Relaxed surfaces of HgBe3Te4 (I-42m)

Miller indices refer to the conventional cell with roughly a = 5.8 Å, c = 11.6 Å. A slab's termination, or an adsorbate's site, needn't be the most stable one. Unless it was free, the lattice is the bulk crystal's, which may come from another functional.

A (102) slab (15 Be, 5 Hg and 20 Te atoms), relaxed in r2SCAN:
40
Lattice="5.8978 0 0 0 16.5947 0 0 0 22.9316" pbc="T T F"
Te 1.871 8.291 6.931
Te 1.223 4.409 7.18
Te 1.382 16.211 7.193
Te 1.46 12.288 7.422
Hg 2.556 2.059 7.643
Be 2.64 6.223 7.831
Be 2.674 10.308 7.889
Be 2.632 14.311 7.943
Hg 0.234 8.241 9.218
Te 4.646 14.418 9.219
Be 0.09 4.076 9.341
Be 0.104 16.487 9.269
Te 4.673 1.973 9.444
Te 4.41 6.003 9.433
Be 0.056 12.33 9.438
Te 4.379 10.435 9.512
Be 3.051 1.99 11.341
Te 1.698 4.071 11.273
Te 1.387 0.099 11.377
Be 3.051 6.114 11.466
Hg 2.978 14.412 11.466
Be 3.051 10.238 11.59
Te 1.387 12.129 11.554
Te 1.698 8.158 11.659
Te 4.379 1.793 13.42
Te 4.41 6.225 13.498
Te 4.673 10.256 13.487
Be 0.056 16.493 13.494
Be 0.09 8.152 13.591
Hg 0.234 3.988 13.713
Be 0.104 12.336 13.663
Te 4.646 14.405 13.712
Be 2.674 1.921 15.043
Be 2.632 14.512 14.988
Be 2.64 6.006 15.1
Hg 2.556 10.169 15.289
Te 1.46 16.535 15.51
Te 1.382 12.613 15.738
Te 1.223 7.819 15.752
Te 1.871 3.938 16.001

A (110) slab (9 Be, 3 Hg and 12 Te atoms), relaxed in r2SCAN with the first 8 atoms held:
24
Lattice="7.1732 0 0 -2.3239 6.7863 0 0 0 24.8954" pbc="T T F"
Te 3.707 2.477 11.3
Be 3.587 0 11.51
Be -1.162 3.393 11.51
Te -1.042 5.87 11.719
Be 0 0 13.595
Te -0.192 2.443 13.595
Hg 2.425 3.393 13.595
Te 2.476 6.176 13.595
Te -0.982 5.827 6.913
Te 3.602 2.552 7.335
Be 3.261 0.18 7.848
Be 5.735 3.643 7.848
Hg -2.209 6.704 9.281
Be 2.443 3.38 9.355
Te 0.067 2.731 9.475
Te 2.288 5.838 9.475
Te -1.021 5.855 15.451
Be -1.144 3.391 15.706
Be 1.27 6.77 15.706
Te 3.715 2.471 15.931
Be 2.095 3.628 17.206
Hg 6.842 0.237 17.334
Te -0.042 2.891 17.845
Te 2.101 5.89 17.845

A (111) slab (18 Be, 6 Hg and 24 Te atoms), relaxed in r2SCAN with the first 20 atoms held:
48
Lattice="8.3408 0 0 -4.1704 12.3952 0 0 0 25.5902" pbc="T T F"
Be 2.085 2.046 10.606
Be 6.256 2.046 10.606
Te -2.295 9.508 11.057
Te 2.295 9.508 11.057
Hg 0 10.992 11.588
Be 4.17 10.992 11.588
Te 0 6.349 11.921
Te 4.17 6.208 12.315
Be -2.085 7.542 12.569
Be 2.085 7.542 12.569
Te 2.295 2.609 13.021
Te 6.046 2.609 13.021
Hg 0 4.093 13.551
Be 4.17 4.093 13.551
Te 4.17 11.845 13.884
Te 0 11.704 14.279
Be 2.085 0.643 14.533
Be 6.256 0.643 14.533
Te -1.876 8.105 14.985
Te 1.876 8.105 14.985
Te -1.823 10.69 7.037
Te 1.823 10.69 7.037
Te 4.17 7.699 7.87
Hg 4.17 11.791 7.931
Be 0 11.766 8.098
Te 0 7.455 8.214
Be -2.057 8.814 8.642
Be 2.057 8.814 8.642
Te 1.79 3.875 9.044
Te 6.55 3.875 9.044
Hg 4.17 5.494 9.493
Be 0 5.514 9.64
Te 4.17 0.881 9.909
Te 0 0.696 10.355
Be 0 9.598 15.619
Hg 4.17 9.645 15.686
Be 2.104 5.917 15.883
Be 6.237 5.917 15.883
Te 4.17 4.711 15.988
Te 0 4.776 16.435
Be 0 2.335 16.824
Te 2.12 1.36 16.886
Te 6.22 1.36 16.886
Be -2.137 11.539 17.75
Be 2.137 11.539 17.75
Te 0 10.308 17.948
Te 4.17 10.387 18.382
Hg 4.17 3.297 19.654

A (111) slab (18 Be, 6 Hg and 24 Te atoms), relaxed in r2SCAN with the first 20 atoms held:
48
Lattice="8.3408 0 0 -4.1704 12.3952 0 0 0 25.5902" pbc="T T F"
Be 2.085 2.046 10.606
Be 6.256 2.046 10.606
Te -2.295 9.508 11.057
Te 2.295 9.508 11.057
Hg 0 10.992 11.588
Be 4.17 10.992 11.588
Te 0 6.349 11.921
Te 4.17 6.208 12.315
Be -2.085 7.542 12.569
Be 2.085 7.542 12.569
Te 2.295 2.609 13.021
Te 6.046 2.609 13.021
Hg 0 4.093 13.551
Be 4.17 4.093 13.551
Te 4.17 11.845 13.884
Te 0 11.704 14.279
Be 2.085 0.643 14.533
Be 6.256 0.643 14.533
Te -1.876 8.105 14.985
Te 1.876 8.105 14.985
Te -1.813 10.694 7.041
Te 1.813 10.694 7.041
Te 4.17 7.711 7.931
Hg 4.17 11.754 7.924
Be 0 11.756 8.106
Te 0 7.463 8.324
Be -2.057 8.808 8.635
Be 2.057 8.808 8.635
Te 1.826 3.892 9.058
Te 6.515 3.892 9.058
Hg 4.17 5.449 9.494
Be 0 5.42 9.652
Te 4.17 0.88 9.917
Te 0 0.706 10.348
Be 0 9.595 15.611
Hg 4.17 9.638 15.679
Be 2.097 5.915 15.884
Be 6.243 5.915 15.884
Te 4.17 4.715 15.983
Te 0 4.777 16.447
Be 0 2.334 16.826
Te 2.123 1.362 16.886
Te 6.218 1.362 16.886
Be -2.14 11.54 17.744
Be 2.14 11.54 17.744
Te 0 10.307 17.943
Te 4.17 10.383 18.374
Hg 4.17 3.307 19.611

A (103) slab (24 Be, 8 Hg and 32 Te atoms), relaxed in r2SCAN with the first 22 atoms held:
64
Lattice="11.001 0 0 3.1619 11.3639 0 0 0 27.2511" pbc="T T F"
Te 1.549 0.946 11.416
Te 3.13 6.628 11.416
Be 4.677 4.82 12.002
Be 6.258 10.502 12.002
Te 6.936 5.569 12.587
Te 8.517 11.251 12.587
Be 8.597 3.73 12.814
Be 10.178 9.412 12.814
Te 10.81 4.798 13.203
Te 12.391 10.48 13.203
Hg 1.515 2.639 13.626
Hg 3.096 8.321 13.626
Te 4.091 3.607 14.048
Te 5.672 9.289 14.048
Be 5.435 1.549 14.437
Be 7.016 7.231 14.437
Te 7.807 2.265 14.664
Te 9.388 7.947 14.664
Be 9.354 0.458 15.249
Be 10.935 6.14 15.249
Te 0.612 1.207 15.835
Te 2.193 6.889 15.835
Te 2.808 1.251 7.428
Te 4.186 6.759 7.443
Hg 3.734 11.294 7.84
Te 9.434 10.918 7.93
Te 7.892 5.162 7.964
Be 5.515 5.122 8.397
Be 7.131 10.737 8.46
Te 11.738 4.434 9.119
Be 9.442 3.868 9.218
Be 10.783 9.498 9.179
Te 13.149 9.851 9.4
Be 3.914 7.894 9.453
Be 2.264 2.556 9.557
Te 4.558 3.472 9.962
Te 6.125 9.143 9.967
Hg 7.774 6.845 10.179
Hg 6.224 1.237 10.253
Te 8.803 2.238 10.825
Te 10.342 7.909 10.853
Be 11.797 5.836 11.124
Be 10.195 0.239 11.246
Be 5.431 10.751 16.008
Be 3.773 5.001 16.128
Te 4.5 0.366 16.418
Te 6.085 6.044 16.407
Hg 7.776 3.841 17.02
Hg 9.307 9.499 17.053
Te 10.346 4.93 17.291
Te 11.92 10.577 17.277
Be 11.809 2.945 17.697
Be 13.211 8.384 17.794
Te 4.722 9.153 17.858
Be 4.75 2.106 18.003
Te 3.087 3.769 18.136
Be 6.574 7.616 18.1
Be 8.647 1.12 18.757
Be 10.464 6.806 18.877
Te 6.748 2.449 19.251
Te 8.472 8.094 19.351
Hg 4.039 11.198 19.408
Te 10.621 2.113 19.803
Te 12.441 7.535 19.818
